Relaxed crystal structures

NiMn(TeO3)2 (P21/c), relaxed in r2SCAN+U:
{"group": "P2_1/c", "cell": {"a": 7.712, "b": 5.319, "c": 6.073, "beta": 90.47}, "sites": [["Ni", "2c", 0, 0.5, 0], ["Mn", "2d", 0.5, 0.5, 0], ["Te", "4e", 0.2409, 0.9852, 0.9908], ["O", "4e", 0.2405, 0.3347, 0.0573], ["O", "4e", 0.0614, 0.8575, 0.1805], ["O", "4e", 0.4247, 0.8677, 0.1793]]}

NiFeO(AsO4) (Pnma), relaxed in r2SCAN+U:
{"group": "Pnma", "cell": {"a": 7.369, "b": 6.575, "c": 7.661}, "sites": [["Ni", "4a", 0, 0, 0], ["Fe", "4c", 0.3492, 0.25, 0.2158], ["As", "4c", 0.3741, 0.75, 0.1411], ["O", "4c", 0.1023, 0.25, 0.1478], ["O", "4c", 0.5613, 0.75, 0.02], ["O", "4c", 0.1824, 0.75, 0.0186], ["O", "8d", 0.367, 0.5462, 0.2738]]}

NiFeO(AsO4) (P-1), relaxed in r2SCAN+U:
{"group": "P-1", "cell": {"a": 7.495, "b": 8.369, "c": 5.902, "alpha": 90.56, "beta": 100.69, "gamma": 105.8}, "sites": [["Ni", "2i", 0.3285, 0.7043, 0.463], ["Fe", "2i", 0.2859, 0.6984, 0.9555], ["Fe", "2i", 0.0817, 0.3794, 0.6373], ["Ni", "2i", 0.1076, 0.9199, 0.1634], ["As", "2i", 0.2989, 0.063, 0.7045], ["As", "2i", 0.2884, 0.331, 0.1897], ["O", "2i", 0.1049, 0.1574, 0.1368], ["O", "2i", 0.1227, 0.6838, 0.1808], ["O", "2i", 0.2752, 0.4514, 0.9589], ["O", "2i", 0.29, 0.9413, 0.9324], ["O", "2i", 0.1125, 0.147, 0.6611], ["O", "2i", 0.1201, 0.6241, 0.6496], ["O", "2i", 0.2841, 0.44, 0.4305], ["O", "2i", 0.2972, 0.9491, 0.469], ["O", "2i", 0.4939, 0.2768, 0.2304], ["O", "2i", 0.4951, 0.2281, 0.7609]]}

NiFeO(AsO4) (P-1), relaxed in HSE06:
{"group": "P-1", "cell": {"a": 7.497, "b": 8.368, "c": 5.897, "alpha": 90.56, "beta": 100.63, "gamma": 105.78}, "sites": [["Ni", "2i", 0.3294, 0.7045, 0.4635], ["Fe", "2i", 0.2853, 0.6981, 0.9557], ["Fe", "2i", 0.0804, 0.38, 0.6386], ["Ni", "2i", 0.1071, 0.9198, 0.1638], ["As", "2i", 0.2988, 0.063, 0.7052], ["As", "2i", 0.2881, 0.3311, 0.19], ["O", "2i", 0.1069, 0.1572, 0.1356], ["O", "2i", 0.1234, 0.6846, 0.182], ["O", "2i", 0.2733, 0.4517, 0.9608], ["O", "2i", 0.288, 0.9399, 0.9303], ["O", "2i", 0.1148, 0.1487, 0.6632], ["O", "2i", 0.1211, 0.6225, 0.65], ["O", "2i", 0.2816, 0.4388, 0.4297], ["O", "2i", 0.2955, 0.9491, 0.4699], ["O", "2i", 0.4942, 0.2792, 0.2302], ["O", "2i", 0.4959, 0.2259, 0.7621]]}
